Relaxed structures: In0.1875Al0.625Ga0.1875As/GaAs0.9375P0.0625 on GaAs(001)

Each layer is strained to the substrate's lattice, and an alloy is one quasirandom cell.

A superlattice of the two layers (Al15As47Ga28In5P), relaxed in r2SCAN:
96
Lattice="7.9917 0 0 0 7.9917 0 0 0 34.3535" pbc="T T T"
Al 3.997 3.997 0.746
In 0.001 0.006 0.779
Al 3.996 -0.001 0.791
In 0 3.988 0.774
As 2.092 0.003 2.317
As 5.902 0.006 2.315
As 2.113 3.993 2.277
As 5.881 3.99 2.278
Al 2.046 2.017 3.704
Al 5.949 2.016 3.708
Al 2.039 5.976 3.693
Ga 5.946 5.977 3.702
As 0.002 2.093 5.045
As 0.001 5.906 5.046
As 3.998 1.997 5.177
As 3.987 5.994 5.172
In 0.001 0.002 6.586
Al 3.995 3.998 6.575
Ga 7.988 3.999 6.574
Al 3.997 7.99 6.581
As 2.014 3.997 8.002
As 5.975 3.992 8.003
As 2.112 0.001 8.097
As 5.884 0.005 8.094
Al 2.05 2.02 9.457
Al 5.945 2.019 9.463
Al 2.045 5.973 9.453
Ga 5.941 5.974 9.455
As 0.003 2.002 10.752
As 0 5.99 10.755
As 3.998 2.02 10.966
As 3.989 5.973 10.963
In 7.989 0 12.379
Al 3.997 3.999 12.415
In 7.989 3.997 12.389
Al 3.997 7.99 12.377
As 2.097 0 13.904
As 5.894 0.003 13.906
As 2.09 3.996 13.922
As 5.902 3.993 13.925
Al 2.029 1.993 15.315
Al 5.963 1.993 15.321
Al 2.024 5.998 15.309
Ga 5.959 5.998 15.322
As 0.001 1.993 16.689
As 0 5.998 16.692
As 3.995 1.996 16.759
As 3.987 5.995 16.763
Ga 7.99 0 18.12
Ga 7.99 3.994 18.112
Ga 3.997 0.001 18.166
Ga 3.997 3.994 18.163
As 1.984 3.995 19.548
As 6.007 3.994 19.549
As 1.985 0 19.551
As 6.006 0.001 19.552
Ga 1.987 1.998 20.962
Ga 6.004 1.998 20.964
Ga 1.991 5.993 20.956
Ga 6.001 5.993 20.956
As 0 1.997 22.391
As 3.996 1.998 22.36
As 0 5.993 22.37
As 3.996 5.993 22.358
Ga 3.996 -0.001 23.77
Ga 0 4.006 23.79
Ga 3.996 3.996 23.77
Ga 0 7.98 23.79
As 2.005 4.005 25.19
As 5.988 4.005 25.19
As 2.004 7.981 25.191
As 5.988 7.982 25.19
Ga 1.995 1.998 26.581
Ga 5.997 1.998 26.581
Ga 2.039 5.993 26.62
Ga 5.954 5.993 26.62
As 0.001 1.999 28.002
As 3.996 1.998 27.972
As 0.001 5.992 28.001
P 3.997 5.993 27.969
Ga 3.997 4.043 29.328
Ga 3.997 7.944 29.325
Ga 0.001 3.998 29.42
Ga 0.001 7.988 29.413
As 2.037 4.005 30.784
As 5.957 4.005 30.785
As 2.035 7.982 30.777
As 5.959 7.982 30.777
Ga 2.054 1.994 32.183
Ga 5.941 1.994 32.182
Ga 2.041 5.997 32.202
Ga 5.952 5.997 32.202
As 0.001 1.995 33.489
As 0.001 5.995 33.516
As 3.999 1.988 33.692
As 3.997 6.005 33.695
